Relaxed structures from a DFT study of an adlayer of Me-amd on Al/Ni-terminated NiAl(110)

They can include metastable forms and reference structures, such as a clean host or a free molecule. Learned potentials proposed many of the starting structures, and made any amorphous part.

A slab (32 Al, 20 C, 45 H, 10 N and 32 Ni atoms), relaxed in rev-vdW-DF2 with the first 32 atoms held:
139
Lattice="9.9787 0 0 -3.3262 9.408 0 0 0 27.5" pbc="T T F"
Ni 0 0 6
Al 2.495 0 6
Ni 4.989 0 6
Al 7.484 0 6
Al -0.832 2.352 6
Ni 1.663 2.352 6
Al 4.158 2.352 6
Ni 6.652 2.352 6
Ni -1.663 4.704 6
Al 0.832 4.704 6
Ni 3.326 4.704 6
Al 5.821 4.704 6
Al -2.495 7.056 6
Ni 0 7.056 6
Al 2.495 7.056 6
Ni 4.989 7.056 6
Al 0.832 1.176 8.037
Ni 3.326 1.176 8.037
Al 5.821 1.176 8.037
Ni 8.316 1.176 8.037
Ni 0 3.528 8.037
Al 2.495 3.528 8.037
Ni 4.989 3.528 8.037
Al 7.484 3.528 8.037
Al -0.832 5.88 8.037
Ni 1.663 5.88 8.037
Al 4.158 5.88 8.037
Ni 6.653 5.88 8.037
Ni -1.663 8.232 8.037
Al 0.832 8.232 8.037
Ni 3.326 8.232 8.037
Al 5.821 8.232 8.037
Al 7.516 0.021 10.026
Ni 9.971 0.016 10.031
Ni 1.608 2.276 10.029
Al 4.129 2.29 9.95
Ni 3.363 4.713 10.017
Al 2.512 7.041 9.998
Ni 5.01 7.089 10.027
Al 9.134 2.336 10.053
Ni 6.714 2.445 10.068
Al 0.792 4.66 10.056
Al 5.85 4.784 10.091
Al -2.461 7.148 10.059
Ni 1.607 9.333 10.061
Al -0.873 9.388 10.113
Ni -1.661 4.757 10.154
Ni -0.012 7.012 10.152
Ni 4.909 3.415 11.762
Al 5.914 1.133 11.917
Al 2.41 3.491 11.932
Ni 1.735 5.854 11.852
Ni 3.395 8.185 11.873
Ni 3.399 1.184 11.966
Ni -0.126 3.397 12.016
Ni 6.679 6.226 11.959
Ni 8.374 1.128 12.053
Al 0.827 8.191 12.182
Ni -1.8 8.418 12.164
Al 7.305 3.74 12.324
Al 4.24 5.796 12.28
Al -0.845 5.954 12.419
Al 5.476 8.175 13.151
Al 0.288 1.329 13.568
H 4.884 2.687 13.798
N 3.329 1.355 13.884
H 0.316 3.959 13.95
H 5.545 0.189 14.067
N 1.01 7.925 14.096
N -1.731 9.282 14.113
H 7.551 0.7 14.24
N 6.555 3.997 14.204
N 4.57 5.287 14.195
H 1.989 3.546 14.307
H 2.627 6.018 14.301
N -0.489 6.198 14.373
H 8.2 2.756 14.506
C 4.222 2.253 14.55
C 2.591 0.634 14.679
H 7.207 7.532 14.681
H 3.01 8.155 14.682
C 2.061 8.701 14.674
C 0.986 3.621 14.774
C 5.52 4.588 14.829
C 0.444 7.006 14.866
H 3.671 3.059 15.049
C 7.296 3.065 15.038
H 7.676 5.452 14.993
C 3.418 5.68 14.99
C -2.25 8.37 15.139
N 4.99 8.394 15.145
C 7.825 0.346 15.244
H 6.68 2.186 15.232
H 4.831 1.744 15.308
N 0.524 2.37 15.313
C -1.302 5.565 15.393
H 1.015 4.443 15.485
H 3.013 4.842 15.569
H 8.584 1.009 15.674
H -0.908 4.586 15.688
H 3.658 6.49 15.684
H -1.422 7.95 15.705
H 1.831 9.036 15.692
H -2.896 8.9 15.836
H 6.945 0.454 15.889
H 7.609 3.454 16.013
C 2.808 0.708 16.175
C 5.407 4.335 16.322
H -1.408 6.176 16.295
C 0.843 6.886 16.328
C 5.165 7.868 16.42
H 3.715 0.164 16.47
H 2.967 1.748 16.479
H 5.248 3.27 16.541
H 1.896 7.132 16.477
H 1.969 0.318 16.749
C 0.49 2.273 16.687
H 0.682 5.872 16.701
N 6.085 6.995 16.69
H 6.343 4.611 16.813
H 4.612 4.912 16.793
H 1.968 3.894 17.018
H 0.249 7.552 16.975
H 3.193 8.46 17.165
N -0.067 1.257 17.286
C 1.177 3.342 17.536
C 4.225 8.361 17.522
H 0.448 4.071 17.927
H 4.525 9.347 17.898
H 7.242 5.998 18.113
C 6.352 6.65 18.071
H 1.64 2.867 18.411
H 4.217 7.657 18.363
H 5.539 6.099 18.587
C 0.002 1.178 18.73
H 6.582 7.538 18.689
H 9.412 0.306 19.078
H 1.039 1.04 19.105
H -0.412 2.062 19.254

A slab (32 Al and 32 Ni atoms), relaxed in rev-vdW-DF2 with the first 32 atoms held:
64
Lattice="9.9787 0 0 -3.3262 9.408 0 0 0 27.5" pbc="T T F"
Ni 0 0 6
Al 2.495 0 6
Ni 4.989 0 6
Al 7.484 0 6
Al -0.832 2.352 6
Ni 1.663 2.352 6
Al 4.158 2.352 6
Ni 6.652 2.352 6
Ni -1.663 4.704 6
Al 0.832 4.704 6
Ni 3.326 4.704 6
Al 5.821 4.704 6
Al -2.495 7.056 6
Ni 0 7.056 6
Al 2.495 7.056 6
Ni 4.989 7.056 6
Al 0.832 1.176 8.037
Ni 3.326 1.176 8.037
Al 5.821 1.176 8.037
Ni 8.316 1.176 8.037
Ni 0 3.528 8.037
Al 2.495 3.528 8.037
Ni 4.989 3.528 8.037
Al 7.484 3.528 8.037
Al -0.832 5.88 8.037
Ni 1.663 5.88 8.037
Al 4.158 5.88 8.037
Ni 6.653 5.88 8.037
Ni -1.663 8.232 8.037
Al 0.832 8.232 8.037
Ni 3.326 8.232 8.037
Al 5.821 8.232 8.037
Ni 1.663 2.352 10.029
Ni 6.652 2.352 10.029
Ni -1.66 4.709 10.03
Ni 3.327 4.706 10.029
Ni 0 7.056 10.032
Ni 4.989 7.056 10.03
Ni 1.66 9.404 10.03
Ni 6.652 9.406 10.029
Al 7.483 0 10.06
Al -0.831 2.353 10.061
Al 4.158 2.351 10.06
Al 0.832 4.705 10.059
Al 5.822 4.705 10.06
Al -2.494 7.056 10.058
Al 2.494 7.056 10.058
Al -0.832 9.407 10.059
Ni 3.324 1.171 11.984
Ni 8.314 1.176 11.984
Ni 0.002 3.533 11.985
Ni 4.99 3.529 11.984
Ni 1.663 5.882 11.984
Ni 6.656 5.883 11.983
Ni -1.664 8.23 11.984
Ni 3.322 8.229 11.983
Al 0.831 1.177 12.162
Al 5.819 1.175 12.16
Al 2.495 3.528 12.162
Al 7.485 3.53 12.16
Al -0.83 5.881 12.166
Al 4.158 5.88 12.163
Al 0.83 8.232 12.166
Al 5.82 8.233 12.163
